Relaxed structures: Ta4V3

One point defect at a time was put into Ta4V3: Ta vacancy (15-fold site); Ta vacancy (14-fold site). The perfect cell has 28 atoms. Its lattice was held, and the atoms relaxed.

A neutral Ta vacancy (15-fold site) in Ta4V3 (P6/mmm), 28-atom cell, relaxed in r2SCAN:
{"group": "Fmm2", "cell": {"a": 9.936, "b": 10.582, "c": 17.21}, "sites": [["Ta", "4a", 0, 0, 0.3266], ["Ta", "4a", 0, 0, 0.6648], ["Ta", "4a", 0, 0, 0.8337], ["Ta", "8c", 0, 0.1198, 0.4996], ["Ta", "8c", 0, 0.1232, 0.9935], ["Ta", "8d", 0.2368, 0, 0.0874], ["Ta", "8d", 0.2475, 0, 0.4183], ["Ta", "16e", 0.24, 0.1211, 0.7532], ["V", "8b", 0.25, 0.25, 0.0032], ["V", "8c", 0, 0.247, 0.7472], ["V", "16e", 0.1253, 0.2475, 0.374], ["V", "16e", 0.1267, 0.2434, 0.6252]]}

A neutral Ta vacancy (15-fold site) in Ta4V3 (P6/mmm), 28-atom cell, relaxed in PBEsol:
{"group": "Fmm2", "cell": {"a": 9.843, "b": 10.565, "c": 17.048}, "sites": [["Ta", "4a", 0, 0, 0.3269], ["Ta", "4a", 0, 0, 0.6644], ["Ta", "4a", 0, 0, 0.8336], ["Ta", "8c", 0, 0.1199, 0.4998], ["Ta", "8c", 0, 0.1225, 0.9943], ["Ta", "8d", 0.2381, 0, 0.087], ["Ta", "8d", 0.2467, 0, 0.4183], ["Ta", "16e", 0.2415, 0.1208, 0.7527], ["V", "8b", 0.25, 0.25, 0.0031], ["V", "8c", 0, 0.247, 0.7472], ["V", "16e", 0.1253, 0.2484, 0.3742], ["V", "16e", 0.1263, 0.2448, 0.6253]]}

A neutral Ta vacancy (14-fold site) in Ta4V3 (P6/mmm), 28-atom cell, relaxed in r2SCAN:
{"group": "Fmm2", "cell": {"a": 9.936, "b": 17.21, "c": 10.582}, "sites": [["Ta", "4a", 0, 0, 0.0847], ["Ta", "4a", 0, 0, 0.3692], ["Ta", "4a", 0, 0, 0.6207], ["Ta", "8b", 0.25, 0.25, 0.1231], ["Ta", "8b", 0.25, 0.25, 0.3787], ["Ta", "8c", 0, 0.1661, 0.5022], ["Ta", "8c", 0, 0.1704, 0.007], ["Ta", "16e", 0.2435, 0.0847, 0.505], ["V", "8c", 0, 0.2493, 0.7516], ["V", "8d", 0.249, 0, 0.7488], ["V", "16e", 0.1227, 0.1213, 0.7559], ["V", "16e", 0.1265, 0.122, 0.2451]]}

A neutral Ta vacancy (14-fold site) in Ta4V3 (P6/mmm), 28-atom cell, relaxed in PBEsol:
{"group": "Fmm2", "cell": {"a": 9.843, "b": 17.048, "c": 10.565}, "sites": [["Ta", "4a", 0, 0, 0.0854], ["Ta", "4a", 0, 0, 0.3702], ["Ta", "4a", 0, 0, 0.6227], ["Ta", "8b", 0.25, 0.25, 0.1229], ["Ta", "8b", 0.25, 0.25, 0.3787], ["Ta", "8c", 0, 0.1661, 0.5017], ["Ta", "8c", 0, 0.1699, 0.0061], ["Ta", "16e", 0.244, 0.0845, 0.5048], ["V", "8c", 0, 0.2493, 0.7513], ["V", "8d", 0.2495, 0, 0.749], ["V", "16e", 0.1233, 0.1216, 0.7555], ["V", "16e", 0.1262, 0.122, 0.2456]]}
